Relaxed point defects in Hf2IrPdSnAs (R3m)

Each is one defect in a periodic cell, named by the atoms that it adds and removes. Nearby atoms may have rearranged, and its site needn't be the most stable one. Unless it was free, the lattice is the bulk crystal's, which may come from another functional.

One interstitial He atom (As8HeHf16Ir8Pd8Sn8), relaxed in r2SCAN with the lattice free:
49
Lattice="4.3937 7.6101 0 4.3937 -7.6101 0 0 20.2936 -14.3777" pbc="T T T"
He 2.164 19.025 -13.477
As 6.557 13.979 -12.618
As 4.384 17.743 -12.618
As 8.73 17.743 -12.618
As 6.557 21.562 -12.631
Ir 4.353 12.687 -11.798
Ir 2.164 16.48 -11.798
Ir 6.557 16.488 -11.803
Ir 4.367 20.297 -11.798
Hf 4.357 15.218 -10.893
Hf 2.164 19.025 -10.877
Hf 6.557 19.029 -10.893
Hf 4.364 22.828 -10.893
Sn 4.361 12.683 -9.05
Sn 2.164 16.489 -9.05
Sn 6.557 16.488 -9.053
Sn 4.36 20.293 -9.05
Pd 4.36 7.61 -8.088
Pd 2.164 11.414 -8.088
Pd 6.557 11.415 -8.083
Pd 4.361 15.22 -8.088
Hf 6.557 6.341 -7.228
Hf 4.359 10.145 -7.22
Hf 8.756 10.145 -7.22
Hf 6.557 13.953 -7.22
As 4.361 7.609 -5.447
As 2.164 11.415 -5.447
As 6.557 11.415 -5.443
As 4.36 15.219 -5.447
Ir 4.361 2.536 -4.617
Ir 2.164 6.342 -4.617
Ir 6.557 6.341 -4.626
Ir 4.36 10.146 -4.617
Hf 4.361 5.073 -3.714
Hf 2.164 8.878 -3.713
Hf 6.557 8.878 -3.714
Hf 4.36 12.683 -3.714
Sn 4.355 2.539 -1.868
Sn 2.164 6.335 -1.868
Sn 6.557 6.341 -1.897
Sn 4.365 10.149 -1.868
Pd 4.357 -2.535 -0.9
Pd 2.164 1.264 -0.9
Pd 6.557 1.268 -0.908
Pd 4.364 5.075 -0.9
Hf 6.557 -3.805 -0.033
Hf 4.374 0.008 -0.037
Hf 8.74 0.008 -0.037
Hf 6.557 3.789 -0.037
